Relaxed structures: Fm-3m Cs2TeCl6(111) on P63mc ZnS(10-10) [4H polytype]

2 cells of Cs2TeCl6(111) on 2 of ZnS(10-10), with [10-1] along [1-210]; the film is strained by +3.4% and −2.3% in the plane and −0.2% along its normal. The learned potential PET-MAD placed the film on the substrate, for up to three pairs of terminations. DFT then relaxed up to 6 Å on each side of the interface, with the rest of the substrate held and the rest of the film rigid, and the same atoms of each slab alone.

The interface (48 Cl, 16 Cs, 48 S, 8 Te and 48 Zn atoms), relaxed in r2SCAN+rVV10:
168
Lattice="7.5918 0 0 0 12.425 0 0 0 56" pbc="T T F"
S 3.791 0.62 6.835
S 7.587 0.62 6.835
Zn -0.001 2.664 7.515
Zn 3.795 2.664 7.515
Zn 1.893 12.233 7.896
Zn 5.689 12.233 7.896
S 1.896 9.954 7.966
S 5.692 9.954 7.966
S 1.896 3.836 8.061
S 5.692 3.836 8.061
Zn 1.893 6.008 8.64
Zn 5.689 6.008 8.64
Zn 3.795 9.543 9.11
Zn 7.59 9.543 9.11
S 3.792 7.029 9.218
S 7.588 7.029 9.218
S 1.897 0.694 10.212
S 5.693 0.694 10.212
Zn 1.897 2.979 10.345
Zn 5.693 2.979 10.345
S 3.795 3.869 11.355
S 7.591 3.869 11.355
Zn 0 6.196 11.427
Zn 3.796 6.196 11.427
S 0 10.081 11.389
S 3.795 10.081 11.389
Zn 3.795 12.41 11.364
Zn 7.591 12.41 11.364
S 1.898 6.989 12.469
S 5.694 6.989 12.469
Zn 1.898 9.319 12.469
Zn 5.694 9.319 12.469
S 0 0.776 13.565
S 3.796 0.776 13.565
Zn 0 3.107 13.565
Zn 3.796 3.107 13.565
S 1.898 3.886 14.661
S 5.694 3.886 14.661
Zn 1.898 6.209 14.661
Zn 5.694 6.209 14.661
S 1.898 10.098 14.661
S 5.694 10.098 14.661
Zn 1.898 12.422 14.661
Zn 5.694 12.422 14.661
S 0 6.989 15.757
S 3.796 6.989 15.757
Zn 0 9.319 15.757
Zn 3.796 9.319 15.757
S 1.898 0.776 16.852
S 5.694 0.776 16.852
Zn 1.898 3.107 16.852
Zn 5.694 3.107 16.852
S 0 3.886 17.948
S 3.796 3.886 17.948
Zn 0 6.209 17.948
Zn 3.796 6.209 17.948
S 0 10.098 17.948
S 3.796 10.098 17.948
Zn 0 12.422 17.948
Zn 3.796 12.422 17.948
S 1.898 6.989 19.044
S 5.694 6.989 19.044
Zn 1.898 9.319 19.044
Zn 5.694 9.319 19.044
S 0 0.776 20.14
S 3.796 0.776 20.14
Zn 0 3.107 20.14
Zn 3.796 3.107 20.14
Zn 1.883 0.001 21.213
Zn 5.709 0.002 21.214
S 1.898 3.862 21.229
S 5.694 3.862 21.229
Zn 1.904 6.184 21.236
Zn 5.691 6.184 21.236
S 1.909 10.096 21.244
S 5.686 10.096 21.244
S 0.001 6.948 22.313
Zn 0.002 9.245 22.27
Zn 3.798 9.191 22.27
S 3.797 6.912 22.359
S 1.876 0.815 23.437
S 5.722 0.815 23.438
Zn 1.896 3.285 23.505
Zn 5.701 3.285 23.505
Zn 3.799 12.191 23.867
Zn 0.004 12.367 24.433
Zn 0.004 6.07 24.532
S 3.8 10.05 24.523
S 0.004 10.086 24.492
S 3.799 3.784 24.646
Zn 3.8 6.077 24.639
S 0.003 3.778 24.653
Zn 1.874 9.044 25.309
Zn 5.726 9.043 25.308
S 1.878 6.872 25.633
S 5.722 6.872 25.634
Cl 0.01 0.729 26.782
Cs 3.809 1.369 27.204
Cl 1.938 10.085 27.72
Cl 5.671 10.089 27.722
Cl 1.98 4.057 28.383
Cl 5.641 4.057 28.382
Cs 0.011 6.982 28.489
Cl 3.808 7.2 28.514
Te 0.01 11.439 28.853
Te 3.81 5.083 29.804
Cl 1.788 0.281 30.075
Cl 5.829 0.284 30.077
Cl 0.01 9.775 30.752
Cs 3.807 9.458 31.052
Cs 0.016 3.206 31.216
Cl 3.812 2.985 31.32
Cl 1.993 6.177 31.313
Cl 5.629 6.178 31.312
Cs 3.816 5.199 34.143
Cs 0.02 11.412 34.143
Cl 1.84 2.122 34.186
Cl 5.793 2.116 34.187
Cl 0.016 5.245 34.172
Cl 1.997 8.328 34.187
Cl 5.636 8.335 34.186
Cl 3.812 11.457 34.172
Te 0.02 3.16 35.645
Te 3.816 9.372 35.645
Cl 0.028 1.073 37.111
Cs 3.81 1.121 37.145
Cl 1.841 4.206 37.104
Cl 5.789 4.196 37.108
Cs 0.014 7.334 37.145
Cl 3.824 7.285 37.111
Cl 1.993 10.408 37.108
Cl 5.637 10.418 37.104
Cs 0.02 3.129 40.126
Cs 3.816 9.341 40.126
Cl 1.997 0.045 40.169
Cl 5.636 0.052 40.168
Cl 3.812 3.174 40.155
Cl 1.84 6.264 40.168
Cl 5.793 6.257 40.169
Cl 0.016 9.387 40.155
Te 3.816 1.089 41.628
Te 0.02 7.302 41.628
Cl 1.993 2.125 43.09
Cl 5.637 2.135 43.087
Cl 0.028 5.215 43.094
Cs 3.81 5.263 43.127
Cl 1.841 8.348 43.087
Cl 5.789 8.337 43.09
Cl 3.824 11.427 43.094
Cs 0.014 11.476 43.127
Cl 0.013 1.131 46.144
Cs 3.822 1.096 46.098
Cs 0.026 7.309 46.098
Cl 3.808 7.343 46.144
Cl 2.009 4.242 46.186
Cl 5.622 4.251 46.181
Cl 1.826 10.464 46.181
Cl 5.804 10.455 46.186
Te 3.816 5.288 47.679
Te 0.02 11.501 47.679
Cs 0.018 3.258 49.014
Cs 3.814 9.471 49.014
Cl 1.868 0.133 49.093
Cl 5.763 0.124 49.103
Cl 3.825 3.204 49.125
Cl 1.967 6.336 49.103
Cl 5.664 6.345 49.093
Cl 0.029 9.417 49.125

The strained slab of Fm-3m Cs2TeCl6(111) alone (48 Cl, 16 Cs and 8 Te atoms), relaxed in r2SCAN+rVV10:
72
Lattice="7.5918 0 0 0 12.425 0 0 0 34.56" pbc="T T F"
Cl 0.042 1.01 6.785
Cl 1.985 4.093 6.828
Cl 5.683 4.089 6.834
Cl 3.838 7.225 6.79
Cl 1.887 10.299 6.834
Cl 5.784 10.302 6.827
Cs 3.837 0.955 6.916
Cs 0.04 7.167 6.921
Te 3.833 5.148 8.245
Te 0.039 11.36 8.243
Cl 2.026 6.198 9.739
Cl 5.64 6.196 9.74
Cl 1.844 12.408 9.737
Cl 5.822 12.409 9.736
Cs 0.041 3.136 9.825
Cl 3.831 3.095 9.783
Cl 0.036 9.31 9.785
Cs 3.838 9.346 9.829
Cl 1.86 2.113 12.835
Cl 5.813 2.106 12.836
Cl 0.036 5.235 12.822
Cs 3.836 5.19 12.793
Cl 2.018 8.319 12.836
Cl 5.656 8.325 12.835
Cs 0.041 11.402 12.793
Cl 3.832 11.448 12.822
Te 0.04 3.15 14.295
Te 3.836 9.363 14.295
Cl 0.048 1.063 15.761
Cs 3.83 1.112 15.794
Cl 1.862 4.196 15.754
Cl 5.809 4.186 15.757
Cs 0.035 7.324 15.794
Cl 3.844 7.276 15.761
Cl 2.013 10.399 15.757
Cl 5.657 10.409 15.754
Cl 2.018 0.035 18.819
Cl 5.656 0.042 18.818
Cs 0.041 3.119 18.775
Cl 3.832 3.165 18.805
Cl 5.813 6.248 18.819
Cl 1.86 6.255 18.818
Cs 3.836 9.332 18.775
Cl 0.036 9.377 18.805
Te 3.836 1.08 20.278
Te 0.04 7.292 20.278
Cl 2.013 2.115 21.74
Cl 5.657 2.126 21.736
Cl 0.048 5.205 21.744
Cl 1.862 8.338 21.736
Cl 5.809 8.328 21.74
Cl 3.844 11.418 21.744
Cs 3.83 5.254 21.777
Cs 0.035 11.466 21.777
Cs 3.842 1.087 24.748
Cs 0.047 7.299 24.748
Cl 0.033 1.121 24.794
Cl 2.029 4.233 24.835
Cl 5.642 4.242 24.831
Cl 3.829 7.334 24.794
Cl 5.824 10.445 24.835
Cl 1.846 10.454 24.831
Te 3.836 5.279 26.329
Te 0.041 11.491 26.329
Cl 1.888 0.123 27.742
Cs 0.038 3.249 27.664
Cl 5.684 6.336 27.742
Cs 3.834 9.461 27.664
Cl 5.783 0.115 27.752
Cl 3.845 3.195 27.775
Cl 1.987 6.327 27.752
Cl 0.049 9.408 27.775
